Relaxed structures: Cu3Sn with In on 1 of 10 Sn sites

The cell and atoms relaxed within their starting symmetry. The learned potential PET-MAD chose the sites of any additives.

The crystal (Cu30InSn9), relaxed in r2SCAN:
{"group": "Amm2", "cell": {"a": 4.293, "b": 5.436, "c": 48.0}, "sites": [["Cu", "2a", 0, 0, 0.5696], ["Cu", "2a", 0, 0, 0.6699], ["Cu", "2a", 0, 0, 0.77], ["Cu", "2a", 0, 0, 0.8705], ["Cu", "2a", 0, 0, 0.9701], ["Cu", "2b", 0.5, 0, 0.0302], ["Cu", "2b", 0.5, 0, 0.1296], ["Cu", "2b", 0.5, 0, 0.2289], ["Cu", "2b", 0.5, 0, 0.3298], ["Cu", "2b", 0.5, 0, 0.4306], ["Cu", "4d", 0, 0.2381, 0.0159], ["Cu", "4d", 0, 0.2447, 0.4156], ["Cu", "4d", 0, 0.2464, 0.3153], ["Cu", "4d", 0, 0.2468, 0.2151], ["Cu", "4d", 0, 0.2494, 0.1157], ["Cu", "4e", 0.5, 0.2382, 0.9845], ["Cu", "4e", 0.5, 0.2432, 0.5847], ["Cu", "4e", 0.5, 0.2463, 0.6844], ["Cu", "4e", 0.5, 0.2468, 0.7844], ["Cu", "4e", 0.5, 0.2487, 0.8846], ["In", "2a", 0, 0, 0.1654], ["Sn", "2a", 0, 0, 0.0667], ["Sn", "2a", 0, 0, 0.2653], ["Sn", "2a", 0, 0, 0.3655], ["Sn", "2a", 0, 0, 0.466], ["Sn", "2b", 0.5, 0, 0.5342], ["Sn", "2b", 0.5, 0, 0.6351], ["Sn", "2b", 0.5, 0, 0.7342], ["Sn", "2b", 0.5, 0, 0.8343], ["Sn", "2b", 0.5, 0, 0.9339]]}
